Relaxed point defects in Cu2InGaTe2Se2 (C2)

Each is one defect in a periodic cell, named by the atoms that it adds and removes. Nearby atoms may have rearranged, and its site needn't be the most stable one. Unless it was free, the lattice is the bulk crystal's, which may come from another functional.

One Te vacancy (Cu32Ga16In16Se32Te31), relaxed in r2SCAN+rVV10:
127
Lattice="-8.3229 -11.7436 8.346 8.3229 -11.7436 -8.346 8.3484 -11.7436 8.3554" pbc="T T T"
Cu 8.337 -11.817 -8.252
Ga 6.313 -14.461 -6.244
Se 8.223 -12.95 -6.147
In 12.451 -17.56 -4.193
Te 10.22 -15.916 -4.243
Te 6.38 -15.961 -4.103
In 7.682 -11.152 -3.98
Se 8.308 -19.014 -2.202
Se 4.182 -13.191 -2.17
Ga 6.234 -20.358 -2.084
Cu 10.394 -20.281 -2.093
Cu 6.312 -14.43 -2.062
Cu 2.138 -8.537 -2.075
Se 4.158 -19.019 -1.967
Se 12.48 -18.995 -1.982
Se 8.272 -13.027 -2.019
Se 4.308 -7.425 -2.036
Te 1.91 -21.826 -0.06
Te 10.253 -21.829 -0.07
Te 1.936 -10.101 -0.062
Cu 4.169 -5.952 -0.086
In 4.147 -23.451 -0.006
Te 14.74 -21.863 0.05
Cu 4.163 -17.642 0.009
In 8.347 -17.595 0.017
Cu 12.484 -17.61 -0.007
Te 6.103 -15.975 -0.044
Te 10.549 -15.919 0.023
Cu 8.305 -11.762 0.016
In 4.187 -11.711 0.019
Te 6.393 -10.061 0.022
Te 6.39 -21.831 0.065
Te 2.224 -15.969 0.064
Te 2.233 -4.205 0.09
Se 4.14 -7.27 1.949
Se 8.316 -24.895 1.971
Se 4.154 -19.033 1.978
Se 12.473 -18.976 1.987
Se -0.006 -13.153 1.967
Se 8.335 -13.15 1.993
Ga 6.228 -26.234 2.073
Cu 10.403 -26.182 2.072
Cu 1.967 -26.062 2.098
Se 12.523 -24.937 2.149
Ga 2.093 -20.396 2.117
Ga 10.436 -20.376 2.083
Cu 6.251 -20.302 2.105
Ga 6.272 -14.499 2.101
Cu 2.09 -14.419 2.085
Ga 2.074 -8.622 2.084
Se 4.149 -24.888 2.195
Se 0.013 -19.014 2.23
Se 8.361 -19.041 2.224
Se 4.189 -13.159 2.21
Se 0.005 -7.276 2.205
Te 10.263 -27.71 4.11
Te 6.075 -21.853 4.121
Te 1.951 -15.966 4.108
Te 10.284 -15.966 4.128
Te -2.237 -10.09 4.114
Te 6.096 -10.087 4.105
In 12.504 -29.337 4.175
Te 6.386 -27.7 4.228
Cu 12.258 -23.778 4.154
Cu 4.097 -23.5 4.172
In 8.375 -23.434 4.17
Te 2.088 -21.914 4.221
In -4.153 -17.595 4.231
Cu 0.011 -17.623 4.197
In 4.179 -17.606 4.188
Cu 8.352 -17.644 4.188
Te -1.925 -15.953 4.237
Cu 4.163 -11.767 4.174
In -0.003 -11.721 4.174
In 8.329 -11.724 4.203
Te 2.231 -10.091 4.235
Cu -0.007 -5.885 4.173
Te 10.684 -21.827 4.25
Te 6.415 -15.975 4.252
Ga -1.936 -20.709 5.94
Se 8.314 -30.762 6.136
Se 4.137 -24.888 6.141
Se 0.015 -19.093 6.083
Se 8.368 -19.046 6.147
Se -4.181 -13.151 6.141
Se 4.167 -13.17 6.133
Ga 6.228 -32.086 6.248
Ga 1.995 -26.138 6.228
Cu 2.119 -20.329 6.214
Cu 10.408 -32.032 6.267
Cu 6.238 -26.152 6.252
Ga 10.412 -26.244 6.263
Ga 6.272 -20.371 6.269
Ga -6.256 -14.492 6.272
Ga 2.084 -14.506 6.265
Cu -2.086 -14.416 6.265
Cu 6.269 -14.43 6.275
Se 8.347 -24.886 6.371
Se 4.203 -19.033 6.395
Se 0.015 -13.152 6.381
Se 8.347 -13.142 6.428
In 8.326 -29.336 8.348
Te 6.103 -27.688 8.284
In 4.168 -23.459 8.35
Te 1.936 -21.835 8.283
In -0.018 -17.654 8.29
In 8.354 -17.596 8.347
Te -2.231 -15.983 8.271
Te 6.129 -15.953 8.315
Cu -0.006 -11.766 8.35
In 4.157 -11.718 8.321
Cu 8.345 -23.514 8.35
Te 6.413 -21.84 8.421
Cu 4.191 -17.631 8.354
Te 2.221 -15.997 8.4
Cu 6.264 -31.75 10.087
Se 4.169 -19.028 10.319
Cu 2.099 -26.175 10.439
Ga 6.259 -26.227 10.443
Ga 2.095 -20.372 10.431
Cu -2.083 -20.271 10.417
Cu 6.264 -20.293 10.443
Se 0.02 -19.021 10.541
Se 4.185 -24.889 10.56
Cu 4.171 -23.505 12.53
Cu -0.004 -17.633 12.51
Te 2.238 -21.832 12.591

One Te vacancy (Cu32Ga16In16Se32Te31, charge -1, atomic moments summing to 0.7 μB), relaxed in r2SCAN+rVV10:
127
Lattice="-8.3229 -11.7436 8.346 8.3229 -11.7436 -8.346 8.3484 -11.7436 8.3554" pbc="T T T"
Cu 8.329 -11.805 -8.295
Ga 6.333 -14.5 -6.306
Se 8.268 -13.055 -6.26
In 12.462 -17.565 -4.175
Te 10.23 -15.936 -4.228
Cu 4.509 -11.803 -4.19
Te 6.387 -15.951 -4.117
In 7.272 -11.374 -4.148
Ga 6.255 -8.823 -2.52
Se 8.307 -19.021 -2.197
Se 4.215 -13.141 -2.182
Ga 6.231 -20.361 -2.079
Cu 10.396 -20.288 -2.085
Ga 2.105 -14.461 -2.098
Cu 6.317 -14.429 -2.052
Cu 2.113 -8.572 -2.112
Se 4.159 -19.018 -1.97
Se 12.485 -19.001 -1.966
Se 8.288 -13.037 -2.034
Se 4.18 -7.311 -1.968
Te 1.905 -21.818 -0.053
Te 1.947 -10.106 -0.061
Te 6.398 -10.011 -0.059
In 4.133 -23.453 0.007
In 12.496 -23.47 0.014
Te 10.27 -21.825 -0.05
Cu 4.153 -17.668 0.032
In 8.348 -17.612 0.034
Cu 12.486 -17.617 0.006
Te 6.098 -15.998 -0.045
Te 10.55 -15.935 0.031
In 4.233 -11.677 0.015
Cu 8.283 -11.742 -0.019
Cu 4.155 -5.892 -0.018
Te 6.391 -21.838 0.067
Te 14.743 -21.848 0.083
Te 2.239 -15.957 0.053
Te 2.218 -4.196 0.086
Se 8.342 -24.874 1.992
Se 4.128 -19.077 1.994
Se 12.479 -18.964 2.019
Se -0.013 -13.15 1.97
Se 8.317 -13.133 1.957
Se 4.148 -7.271 1.967
Ga 6.242 -26.2 2.096
Cu 2.013 -26.103 2.104
Cu 10.445 -26.147 2.099
Ga 10.46 -20.386 2.121
Cu 6.243 -20.328 2.124
Ga 6.265 -14.496 2.084
Cu 2.099 -14.402 2.072
Ga 2.077 -8.621 2.078
Se 4.149 -24.873 2.218
Se 12.576 -24.915 2.205
Ga 2.054 -20.445 2.178
Se 8.364 -19.069 2.238
Se 0.015 -18.99 2.249
Se 4.197 -13.14 2.2
Se 0.006 -7.279 2.202
Te 10.277 -27.697 4.121
Te 6.046 -21.893 4.127
Te 1.965 -15.929 4.107
Te 10.254 -15.939 4.115
Te -2.239 -10.088 4.114
Te 6.104 -10.06 4.1
In 12.517 -29.33 4.171
Te 6.393 -27.69 4.238
Cu 3.974 -23.457 4.195
In 8.422 -23.395 4.184
Te 1.852 -22.004 4.224
Te 10.819 -21.888 4.244
Cu 0.036 -17.592 4.228
In 4.168 -17.611 4.174
Cu 8.346 -17.648 4.185
Te 6.407 -15.977 4.236
Te -1.928 -15.947 4.244
Cu 4.183 -11.753 4.173
In 0 -11.716 4.178
In 8.324 -11.72 4.176
Te 2.238 -10.088 4.235
Cu -0.012 -5.888 4.174
In -4.184 -17.56 4.254
Se 8.316 -30.754 6.147
Se 4.127 -24.886 6.144
Se 8.347 -19.073 6.128
Se 0.029 -19.046 6.113
Se -4.184 -13.145 6.146
Se 4.183 -13.144 6.144
Ga 1.981 -26.144 6.242
Cu 2.084 -20.357 6.159
Ga 6.234 -32.089 6.268
Cu 10.407 -32.03 6.271
Cu 6.24 -26.137 6.258
Ga 6.241 -20.377 6.253
Ga 2.106 -14.485 6.274
Cu -2.082 -14.41 6.273
Cu 6.266 -14.432 6.264
Se 8.362 -24.879 6.368
Se 4.157 -19.061 6.366
Se 0.024 -13.143 6.388
Se 8.339 -13.138 6.397
Te 6.103 -27.684 8.286
In 4.156 -23.453 8.345
Te 1.928 -21.827 8.269
Cu 4.163 -17.658 8.328
In 0.005 -17.612 8.297
In 8.362 -17.619 8.327
Te -2.224 -15.952 8.299
Te 6.116 -16.001 8.271
In 8.337 -29.326 8.362
Cu 8.349 -23.51 8.351
Te 6.41 -21.839 8.414
Te 2.246 -15.956 8.421
Cu 0.01 -11.759 8.36
Cu 6.27 -31.748 10.151
Se 4.165 -19.028 10.314
Cu 2.077 -26.158 10.422
Ga 6.248 -26.224 10.449
Ga 2.085 -20.366 10.421
Cu -2.067 -20.28 10.379
Cu 6.26 -20.293 10.437
Se 0.024 -19.002 10.543
Se 4.174 -24.884 10.558
Cu 4.165 -23.502 12.531
Cu 0.006 -17.623 12.517
Te 2.235 -21.824 12.588
Ga 2.085 -26.229 14.623

One Te vacancy (Cu12Ga6In6Se12Te11, charge +2), loosely relaxed in HSE06:
47
Lattice="4.1806 -5.8718 8.353 4.1806 5.8718 8.353 -8.3229 0 8.346" pbc="T T T"
In 0.44 -0.36 4.109
Te 2.132 1.741 4.259
Ga 2.162 -2.829 6.315
Cu 2.103 3.273 6.328
Se 0.068 -1.49 6.377
Cu 0.097 -0.091 8.34
Te -1.902 1.533 8.32
Te 1.958 1.641 8.281
In -4.219 0.007 8.356
Te 2.274 -4.278 8.468
Cu 2.113 -2.359 10.092
Se 4.134 4.385 10.247
Ga -2.082 -2.747 10.445
Se -0.029 -1.395 10.37
Ga 2.062 3.049 10.432
Cu -2.091 3.123 10.363
Se 0.031 4.4 10.456
Se -4.131 -1.395 10.554
Se 4.22 -1.372 10.559
Cu -4.289 0.003 12.55
Cu 4.207 0.016 12.537
In -0.014 0.126 12.492
Te -2.29 1.635 12.46
Te 6.202 1.617 12.516
Cu -0.33 5.522 12.48
Te -1.793 -4.192 12.578
Te 2.267 1.656 12.592
Se -4.177 -1.411 14.527
Se 4.16 -1.361 14.537
Se -0.005 4.417 14.539
Cu -2.104 -2.674 14.62
Ga -2.077 3.084 14.603
Cu 2.105 3.187 14.629
Se -0.019 -1.354 14.681
Se -4.097 4.473 14.663
Ga 2.072 -2.392 15.054
Cu -4.11 5.819 16.65
Te -2.214 -4.211 16.655
In -4.134 0.048 16.698
Cu 0.017 -0.035 16.714
In 4.169 0.106 16.742
Te 1.938 1.665 16.672
Te -1.901 1.648 16.757
Se 0.023 -1.43 18.696
Ga -2.059 -2.723 18.756
Cu -2.05 3.185 18.825
In 0.139 0.061 20.851

One Te vacancy (Cu12Ga6In6Se12Te11), loosely relaxed in HSE06:
47
Lattice="4.1806 -5.8718 8.353 4.1806 5.8718 8.353 -8.3229 0 8.346" pbc="T T T"
In -0.571 0.584 4.424
Ga 2.036 -2.666 6.235
Cu 2.158 3.166 6.238
Se 0 -1.312 6.34
Te 2.223 -4.258 8.338
Te 1.985 1.671 8.342
Cu 0.043 -0.055 8.395
In -4.149 0.037 8.371
Te -1.892 1.621 8.36
Cu 4.189 5.794 8.436
Cu 2.136 -2.473 10.124
Ga -2.041 -2.792 10.422
Se 0.01 -1.442 10.395
Cu -2.056 3.176 10.424
Se -4.092 -1.436 10.525
Se 4.229 -1.404 10.548
Ga 2.187 3.16 10.468
Se 0.078 4.433 10.471
Se 4.061 4.684 10.593
Cu -4.23 -0.044 12.53
Te -2.237 1.62 12.484
Te 6.157 1.674 12.476
Cu -0.191 5.608 12.489
Te -1.822 -4.222 12.589
In 0.021 0.011 12.582
Cu 4.21 -0.007 12.558
Te -6.21 1.589 12.56
Te 2.248 1.642 12.586
Ga 2.304 -3.107 14.34
Se 4.202 -1.498 14.462
Se -4.15 -1.429 14.536
Se 0.033 4.436 14.542
Cu -2.002 -2.658 14.639
Se 0.24 -1.601 14.623
Ga -2.054 3.097 14.619
Cu 2.164 3.193 14.64
Se -4.083 4.472 14.734
Cu 0.039 -0.152 16.636
In 4.17 -0.014 16.627
Te 1.949 1.601 16.648
Te -2.203 -4.23 16.668
In -4.123 0.047 16.694
Te -1.877 1.64 16.774
Se 0.009 -1.425 18.733
Ga -2.041 -2.779 18.817
Cu -2.157 3.305 18.808
In 0.079 0.058 20.905

One Te vacancy (Cu12Ga6In6Se12Te11, charge -1, atomic moments summing to 0.7 μB), relaxed in HSE06:
47
Lattice="4.1806 -5.8718 8.353 4.1806 5.8718 8.353 -8.3229 0 8.346" pbc="T T T"
Cu -3.792 -0.052 4.16
In -0.96 0.334 4.197
Te 1.852 1.501 4.215
Cu 2.119 3.135 6.181
Ga 2.032 -2.685 6.289
Se 0.027 -1.343 6.315
Te 1.961 1.615 8.286
Te -1.873 1.671 8.293
Te 2.251 -4.247 8.42
Cu 0.003 -0.082 8.368
In -4.093 0.049 8.394
Cu 4.197 5.787 8.388
Cu 2.132 -2.45 10.205
Se 0.005 -1.404 10.421
Ga 2.2 3.102 10.399
Cu -2.039 3.18 10.398
Ga -2.019 -2.789 10.476
Se 0.119 4.438 10.536
Se 4.135 4.521 10.45
Se -4.066 -1.416 10.568
Se 4.242 -1.382 10.566
Te -2.312 1.649 12.474
Te 6.22 1.665 12.511
Te -1.685 -4.297 12.584
Cu -4.371 0.012 12.57
Cu 4.239 0.012 12.593
In -0.033 0.069 12.603
Te 2.248 1.643 12.576
Ga 2.136 -2.955 14.239
Se 4.21 -1.451 14.514
Se -4.156 -1.44 14.537
Se 0.061 4.473 14.541
Cu -2.033 -2.694 14.605
Ga -2.033 3.136 14.596
Se 0.083 -1.456 14.698
Cu 2.174 3.183 14.658
Se -4.104 4.442 14.7
Te -2.18 -4.248 16.671
Cu 0.027 -0.087 16.718
In -4.108 0.042 16.693
In 4.208 -0.018 16.68
Te 1.977 1.609 16.691
Te -1.874 1.668 16.755
Se -0.007 -1.457 18.743
Cu -2.075 3.252 18.811
Ga -2.07 -2.834 18.866
In 0.149 0.046 20.894

One Te vacancy (Cu12Ga6In6Se12Te11, charge -2), relaxed in HSE06:
47
Lattice="4.1806 -5.8718 8.353 4.1806 5.8718 8.353 -8.3229 0 8.346" pbc="T T T"
In -1.047 0.215 4.086
Te 1.817 1.472 4.209
Cu 2.118 3.118 6.174
Se 0.062 -1.364 6.315
Ga 2.049 -2.704 6.431
Te -1.879 1.734 7.948
In -4.032 0.095 8.343
Te 1.95 1.571 8.272
Cu -0.076 -0.076 8.359
Cu 4.123 5.855 8.391
Te 2.241 -4.116 8.699
Cu -2.059 3.092 10.184
Se 0.029 -1.393 10.431
Ga 2.208 3.066 10.372
Se 4.168 4.451 10.381
Ga -2.001 -2.758 10.479
Se -4.05 -1.38 10.542
Se 0.093 4.361 10.49
Se 4.251 -1.405 10.604
Cu 2.112 -2.639 11.112
Te -2.352 1.706 12.417
Cu 0.352 5.724 12.474
Te -1.677 -4.313 12.57
Cu -4.365 0.014 12.579
Cu 4.29 0.043 12.585
In -0.103 0.115 12.585
Te 2.243 1.628 12.568
Te 6.271 1.696 12.59
Ga 2.089 -2.674 13.691
Se 4.278 -1.379 14.541
Se 0.049 4.431 14.535
Cu -2.03 -2.712 14.607
Se -4.152 -1.45 14.555
Ga -2.065 3.146 14.584
Se 0.027 -1.374 14.687
Cu 2.202 3.169 14.667
Se -4.124 4.467 14.698
Te -2.169 -4.259 16.687
In -4.119 0.005 16.729
Cu 0.012 -0.047 16.714
In 4.283 0.014 16.701
Te 2.007 1.603 16.713
Te -1.898 1.677 16.757
Se 0.003 -1.458 18.717
Cu -2.023 3.234 18.838
Ga -2.06 -2.836 18.889
In 0.153 0.036 20.874

One In vacancy (Cu12Ga6In5Se12Te12, charge -3), loosely relaxed in r2SCAN+rVV10:
47
Lattice="4.1806 -5.8718 8.353 4.1806 5.8718 8.353 -8.3229 0 8.346" pbc="T T T"
In 0.01 0.002 4.175
Ga 2.243 -2.668 6.213
Se 0.044 -1.441 6.381
Cu 2.082 3.076 6.38
Cu 0.164 0.033 8.324
Te 2.259 1.449 8.322
Te 2.251 -4.2 8.392
In -4.163 0.062 8.354
Te -1.851 1.62 8.396
Cu 4.181 5.845 8.355
Se 0.033 -1.418 10.313
Ga 2.089 3.024 10.296
Se 4.187 4.432 10.328
Ga -2.066 -2.735 10.429
Cu 2.227 -2.604 10.441
Se 4.215 -1.249 10.423
Cu -2.07 3.191 10.423
Se -4.152 -1.417 10.544
Se 0.041 4.465 10.546
Te 1.954 -4.203 12.453
Cu 4.163 -0.11 12.504
In 0.005 0.039 12.523
Te 6.095 1.644 12.474
Te -2.234 1.667 12.481
Te -1.931 -4.198 12.602
Cu -4.148 -0.092 12.564
Te -6.072 1.636 12.573
Te 2.262 1.643 12.571
Se 4.214 -1.443 14.523
Se 0.033 4.485 14.498
Ga 2.101 -2.734 14.623
Cu -2.192 -2.581 14.607
Se -4.189 -1.243 14.642
Cu 2.108 3.18 14.618
Se 0.009 -1.397 14.749
Ga -2.023 3.067 14.735
Se -4.13 4.444 14.719
Te -2.22 -4.183 16.654
Cu -0.149 0.044 16.733
In 4.187 0.052 16.699
Te -2.201 1.506 16.716
Te 1.885 1.626 16.655
Se -0.002 -1.433 18.675
Cu -2.022 3.099 18.683
Ga -2.211 -2.662 18.841
In 0.011 0.014 20.873
Cu 4.186 -0.002 20.867

One In vacancy (Cu12Ga6In5Se12Te12, charge -1), relaxed in r2SCAN+rVV10:
47
Lattice="4.1806 -5.8718 8.353 4.1806 5.8718 8.353 -8.3229 0 8.346" pbc="T T T"
In 0.01 0.008 4.169
Ga 2.23 -2.658 6.235
Se 0.035 -1.424 6.39
Cu 2.111 3.051 6.409
Cu 0.193 0.032 8.31
In -4.168 0.055 8.321
Te 2.358 1.421 8.333
Te 2.232 -4.192 8.403
Te -1.827 1.613 8.4
Se 0.058 -1.397 10.299
Ga 2.109 3.031 10.308
Se 4.189 4.45 10.317
Ga -2.072 -2.733 10.413
Cu -2.071 3.187 10.419
Cu 2.212 -2.611 10.454
Se -4.166 -1.416 10.527
Se 4.214 -1.279 10.468
Se 0.038 4.44 10.548
Te 1.946 -4.221 12.458
Cu 4.19 -0.117 12.523
In 0.018 0.039 12.534
Te -2.247 1.637 12.461
Te 6.093 1.663 12.49
Cu 0.002 5.847 12.508
Te -1.916 -4.196 12.584
Cu -4.146 -0.131 12.557
Te -6.065 1.618 12.586
Te 2.279 1.64 12.577
Se 4.24 -1.466 14.532
Se -0.01 4.443 14.487
Ga 2.116 -2.745 14.619
Cu -2.187 -2.583 14.596
Se -4.168 -1.243 14.646
Cu 2.098 3.201 14.601
Se 0.019 -1.416 14.746
Ga -2.119 3.067 14.686
Se -4.171 4.469 14.722
Te -2.22 -4.181 16.643
Te 1.853 1.64 16.623
Cu -0.163 0.03 16.718
In 4.165 0.033 16.699
Cu 8.352 -0.002 16.706
Te -2.205 1.529 16.757
Se -0.001 -1.434 18.672
Cu -2.027 3.13 18.701
Ga -2.197 -2.693 18.844
In 0.007 0.032 20.856

One In vacancy (Cu12Ga6In5Se12Te12, charge -2, atomic moments summing to 0.8 μB), relaxed in r2SCAN+rVV10:
47
Lattice="4.1806 -5.8718 8.353 4.1806 5.8718 8.353 -8.3229 0 8.346" pbc="T T T"
In 0.003 0.016 4.173
Ga 2.231 -2.655 6.23
Se 0.035 -1.422 6.386
Cu 2.085 3.073 6.387
Cu 0.183 0.044 8.314
In -4.171 0.066 8.338
Te 2.323 1.447 8.32
Te 2.229 -4.191 8.399
Te -1.838 1.625 8.398
Se 0.041 -1.399 10.305
Ga 2.096 3.039 10.305
Se 4.178 4.454 10.321
Ga -2.073 -2.726 10.423
Cu 2.221 -2.6 10.446
Se 4.211 -1.248 10.432
Cu -2.074 3.2 10.419
Se -4.166 -1.411 10.535
Se 0.037 4.461 10.547
Te 1.943 -4.206 12.456
Cu 4.166 -0.108 12.505
In 0.006 0.049 12.528
Te -2.251 1.655 12.464
Te 6.087 1.659 12.489
Te -1.928 -4.189 12.593
Cu -4.161 -0.105 12.562
Te -6.079 1.637 12.575
Te 2.262 1.648 12.573
Se 4.219 -1.444 14.523
Se -0.005 4.461 14.499
Ga 2.108 -2.735 14.621
Cu -2.198 -2.576 14.601
Se -4.185 -1.236 14.645
Cu 2.098 3.201 14.607
Se 0.013 -1.404 14.741
Ga -2.093 3.071 14.696
Se -4.159 4.469 14.716
Te 1.853 1.646 16.636
Te -2.223 -4.173 16.651
Cu -0.162 0.037 16.721
In 4.162 0.046 16.698
Cu 8.35 -0.004 16.703
Te -2.203 1.536 16.746
Se -0.008 -1.427 18.673
Cu -2.027 3.127 18.707
Ga -2.213 -2.666 18.843
In 0.003 0.034 20.86
Cu 4.179 -0.008 20.872

One In vacancy (Cu12Ga6In5Se12Te12, charge +1), loosely relaxed in r2SCAN+rVV10:
47
Lattice="4.1806 -5.8718 8.353 4.1806 5.8718 8.353 -8.3229 0 8.346" pbc="T T T"
In 0.003 0.018 4.158
Ga 1.674 -2.977 6.312
Cu 2.054 3.196 6.321
Se -0.12 -1.409 6.405
In -4.192 0.092 8.333
Te 2 1.577 8.253
Cu 0.059 -0.069 8.403
Te 2.217 -4.172 8.503
Te -1.846 1.627 8.463
Se 4.167 4.48 10.284
Ga -2.067 -2.739 10.44
Se -4.229 -1.52 10.442
Se 0.045 -1.48 10.355
Cu 2.287 -2.577 10.535
Se 4.24 -1.226 10.54
Ga 2.162 3.064 10.456
Cu -2.062 3.186 10.485
Se 0.061 4.393 10.598
Cu -4.171 0.237 11.937
Te 1.968 -4.215 12.49
In 0.049 -0.013 12.525
Te -2.183 1.617 12.509
Te 6.113 1.629 12.464
Cu 0.045 5.845 12.518
Te -1.922 -4.251 12.565
Cu 4.168 -0.097 12.569
Te -6.093 1.63 12.621
Te 2.285 1.629 12.622
Se -0.013 4.478 14.509
Ga 2.238 -2.779 14.65
Se 4.239 -1.382 14.562
Cu 1.986 3.165 14.636
Cu -1.403 -3.038 14.668
Ga -2.059 3.118 14.667
Se 0.222 -1.374 14.789
Se -4.154 4.424 14.773
Se -4.149 0.372 15.736
Te -2.267 -4.149 16.717
Cu 8.31 0.025 16.66
Te -2.059 1.498 16.743
Te 1.866 1.636 16.67
Cu -0.05 -0.044 16.797
In 4.14 0.001 16.79
Se 0.018 -1.462 18.737
Cu -2.186 3.116 18.735
Ga -2.194 -2.637 18.899
In 0.03 -0.023 20.929

One In vacancy (Cu12Ga6In5Se12Te12, charge -1), relaxed in HSE06:
47
Lattice="4.1806 -5.8718 8.353 4.1806 5.8718 8.353 -8.3229 0 8.346" pbc="T T T"
In 0.01 0.056 4.199
Ga 2.252 -2.691 6.236
Se 0.086 -1.427 6.363
Cu 2.15 3.057 6.405
Cu 4.161 -5.843 8.35
Cu 0.296 0.027 8.288
In -4.141 0.062 8.336
Te 2.602 1.435 8.324
Te 2.18 -4.184 8.409
Te -1.781 1.596 8.395
Se 0.032 -1.387 10.33
Ga 2.164 3.059 10.323
Ga -2.069 -2.742 10.405
Se 4.256 -1.273 10.413
Cu -2.077 3.19 10.419
Se 4.166 4.504 10.361
Cu 2.228 -2.599 10.478
Se -4.158 -1.448 10.484
Se 0.087 4.411 10.495
Te 1.936 -4.225 12.497
Cu 4.176 -0.158 12.507
In 0.023 0.055 12.539
Te -2.251 1.63 12.478
Te 6.077 1.644 12.507
Cu 0.01 5.793 12.515
Te -1.9 -4.211 12.552
Cu -4.15 -0.17 12.551
Te -6.05 1.614 12.574
Te 2.284 1.645 12.559
Ga 2.125 -2.753 14.639
Cu -2.177 -2.607 14.585
Se 4.219 -1.477 14.567
Se -4.176 -1.276 14.648
Cu 2.106 3.208 14.609
Se -0.061 4.406 14.551
Se 0.054 -1.41 14.718
Ga -2.183 3.088 14.658
Se -4.154 4.532 14.666
Te 1.789 1.625 16.638
Te -2.178 -4.185 16.665
Cu -0.306 0.04 16.726
In 4.122 0.05 16.689
Te -2.444 1.55 16.76
Se -0.033 -1.435 18.689
Cu -2.07 3.133 18.728
Ga -2.199 -2.7 18.858
In 0.008 0.077 20.814

One In vacancy (Cu12Ga6In5Se12Te12, charge -2, atomic moments summing to 0.7 μB), relaxed in HSE06:
47
Lattice="4.1806 -5.8718 8.353 4.1806 5.8718 8.353 -8.3229 0 8.346" pbc="T T T"
In 0.007 0.039 4.187
Ga 2.248 -2.668 6.221
Se 0.073 -1.422 6.359
Cu 2.098 3.077 6.382
Cu 0.239 0.05 8.306
In -4.161 0.077 8.342
Te 2.435 1.457 8.326
Te 2.203 -4.181 8.392
Te -1.832 1.616 8.386
Se 0.009 -1.394 10.331
Ga 2.108 3.048 10.309
Ga -2.071 -2.731 10.423
Se 4.238 -1.247 10.395
Cu -2.083 3.199 10.423
Se 4.147 4.474 10.358
Cu 2.225 -2.589 10.46
Se -4.149 -1.422 10.496
Se 0.06 4.45 10.507
Te 1.95 -4.211 12.482
Cu 4.16 -0.128 12.493
In 0.012 0.056 12.528
Te 6.084 1.646 12.501
Te -2.233 1.651 12.491
Cu 0.002 5.837 12.516
Te -1.934 -4.202 12.569
Cu -4.153 -0.126 12.557
Te -6.075 1.624 12.566
Te 2.254 1.65 12.551
Se 4.192 -1.447 14.549
Se -0.031 4.45 14.539
Ga 2.107 -2.739 14.624
Cu -2.206 -2.586 14.596
Cu 2.106 3.206 14.607
Se 0.036 -1.403 14.713
Se -4.201 -1.24 14.661
Ga -2.109 3.082 14.692
Se -4.136 4.489 14.679
Te -2.201 -4.175 16.671
Cu -0.216 0.037 16.725
Cu 8.343 0.004 16.702
In 4.155 0.061 16.692
Te -2.3 1.544 16.745
Te 1.848 1.638 16.654
Se -0.042 -1.432 18.7
Cu -2.06 3.134 18.721
Ga -2.224 -2.678 18.856
In -0.002 0.056 20.846

One In vacancy (Cu12Ga6In5Se12Te12, charge -3), loosely relaxed in HSE06:
47
Lattice="4.1806 -5.8718 8.353 4.1806 5.8718 8.353 -8.3229 0 8.346" pbc="T T T"
In 0.018 0.016 4.174
Ga 2.251 -2.672 6.197
Se 0.072 -1.433 6.352
Cu 2.084 3.075 6.388
Cu 0.177 0.042 8.323
In -4.175 0.069 8.348
Te 2.315 1.439 8.335
Te 2.257 -4.187 8.374
Te -1.875 1.62 8.383
Se 0.008 -1.418 10.34
Ga 2.081 3.019 10.287
Ga -2.067 -2.737 10.425
Cu 2.233 -2.597 10.448
Se 4.236 -1.242 10.389
Cu -2.078 3.196 10.429
Se 4.155 4.427 10.358
Se -4.129 -1.41 10.512
Se 0.057 4.469 10.519
Te 1.974 -4.209 12.475
Cu 4.159 -0.125 12.495
In 0.006 0.051 12.524
Te 6.093 1.635 12.479
Te -2.218 1.667 12.504
Te -1.939 -4.199 12.581
Cu -4.137 -0.108 12.57
Te -6.066 1.627 12.573
Te 2.259 1.649 12.551
Se 4.186 -1.442 14.55
Se 0.01 4.478 14.521
Ga 2.098 -2.737 14.62
Cu -2.199 -2.579 14.608
Cu 2.112 3.185 14.619
Se 0.034 -1.393 14.722
Se -4.209 -1.242 14.674
Ga -2.024 3.053 14.747
Se -4.102 4.442 14.686
Te -2.213 -4.176 16.682
Cu -0.167 0.051 16.734
In 4.199 0.062 16.699
Te -2.262 1.492 16.706
Te 1.915 1.616 16.67
Cu -4.14 5.834 16.699
Se -0.034 -1.437 18.699
Cu -2.032 3.099 18.677
Ga -2.223 -2.669 18.857
In -0.004 0.026 20.869
Cu 4.189 -0.007 20.866

One In vacancy (Cu12Ga6In5Se12Te12, atomic moments summing to 0.8 μB), loosely relaxed in HSE06:
47
Lattice="4.1806 -5.8718 8.353 4.1806 5.8718 8.353 -8.3229 0 8.346" pbc="T T T"
In 0.003 0.062 4.216
Ga 2.251 -2.671 6.241
Se 0.088 -1.415 6.374
Cu 2.164 3.079 6.389
Cu 0.306 0.014 8.314
In -4.124 0.078 8.338
Te 2.664 1.432 8.306
Cu 4.162 -5.827 8.352
Te 2.165 -4.199 8.387
Te -1.765 1.609 8.382
Se 0.001 -1.391 10.334
Ga 2.185 3.075 10.318
Ga -2.1 -2.741 10.397
Cu -2.102 3.186 10.408
Se 4.163 4.535 10.364
Cu 2.151 -2.651 10.46
Se -4.17 -1.426 10.488
Se 0.081 4.398 10.476
Se 4.169 -1.375 10.566
Te -1.904 -4.22 12.537
Te 1.924 -4.214 12.493
Cu 4.22 -0.11 12.549
In 0.014 0.072 12.53
Te -2.257 1.643 12.485
Te 2.281 1.65 12.544
Te 6.094 1.676 12.497
Cu 0.001 5.777 12.487
Cu -4.156 -0.157 12.566
Te -6.058 1.62 12.583
Se -0.05 4.429 14.547
Ga 2.119 -2.725 14.629
Cu -2.178 -2.61 14.557
Se 4.237 -1.476 14.568
Ga -2.171 3.126 14.647
Cu 2.112 3.215 14.603
Se 0.041 -1.397 14.703
Se -4.168 -1.268 14.668
Se -4.154 4.548 14.672
Te -2.176 -4.178 16.646
Te 1.76 1.635 16.626
Cu -0.341 0.043 16.701
In 4.09 0.06 16.689
Te -2.497 1.579 16.768
Se -0.062 -1.423 18.674
Cu -2.088 3.174 18.717
Ga -2.175 -2.722 18.832
In 0.001 0.077 20.811
